Relaxed point defects in Cu2ZnSiTeSe3 (P1)

Each is one defect in a periodic cell, named by the atoms that it adds and removes. Nearby atoms may have rearranged, and its site needn't be the most stable one. Unless it was free, the lattice is the bulk crystal's, which may come from another functional.

One Zn vacancy (Cu16Se24Si8Te8Zn7), relaxed in r2SCAN:
63
Lattice="-0.0294 -11.3477 0.055 5.7087 0.0682 -11.1893 11.2884 -16.9923 0.039" pbc="T T T"
Si 8.508 -14.115 -11.11
Cu 5.703 -5.607 -11.141
Se 15.553 -24.085 -9.768
Se 15.598 -18.444 -9.802
Se 9.763 -18.331 -9.76
Se 9.909 -12.779 -9.808
Te 7.075 -9.798 -9.756
Te 12.677 -21.129 -9.712
Te 12.709 -15.49 -9.749
Te 7.269 -4.291 -9.64
Cu 5.649 -2.812 -8.365
Zn 14.19 -22.694 -8.258
Cu 11.143 -19.637 -8.317
Zn 14.214 -17.045 -8.29
Zn 8.556 -11.374 -8.309
Cu 11.188 -14.111 -8.214
Cu 5.628 -8.347 -8.217
Se 9.916 -15.697 -6.979
Se 7.048 -6.881 -7.007
Se 12.619 -24.022 -6.879
Se 12.627 -18.333 -6.904
Se 6.998 -12.709 -6.911
Se 4.332 -9.924 -6.911
Se 9.979 -9.886 -6.942
Se 4.34 -4.262 -6.923
Cu 8.484 -14.281 -5.65
Cu 8.357 -8.441 -5.685
Cu 14.051 -25.542 -5.557
Si 11.327 -22.584 -5.571
Cu 14.059 -19.854 -5.616
Si 11.319 -16.852 -5.624
Si 5.717 -11.268 -5.598
Si 5.737 -5.652 -5.635
Se 7.071 -9.942 -4.253
Se 12.688 -26.972 -4.16
Se 12.692 -21.29 -4.206
Te 9.863 -18.342 -4.163
Se 7.033 -15.636 -4.215
Te 9.869 -12.686 -4.187
Te 4.212 -12.693 -4.149
Te 4.206 -7.016 -4.15
Zn 11.35 -25.57 -2.657
Zn 11.341 -19.894 -2.686
Cu 8.369 -16.923 -2.687
Zn 5.695 -14.262 -2.684
Cu 2.709 -11.285 -2.659
Cu 8.397 -11.243 -2.703
Zn 5.707 -8.58 -2.711
Cu 2.716 -5.588 -2.675
Se 9.806 -21.236 -1.27
Se 7.131 -18.464 -1.292
Se 4.127 -15.552 -1.287
Se 9.795 -15.538 -1.32
Se 7.132 -12.782 -1.321
Se 4.15 -9.902 -1.331
Se 1.469 -7.131 -1.311
Se 1.484 -1.468 -1.341
Si 8.505 -19.802 0.036
Cu 5.521 -17.141 0.026
Cu 11.232 -17.052 -0.016
Si 8.514 -14.114 0.018
Cu 5.566 -11.413 -0.016
Si 2.914 -8.429 0.019
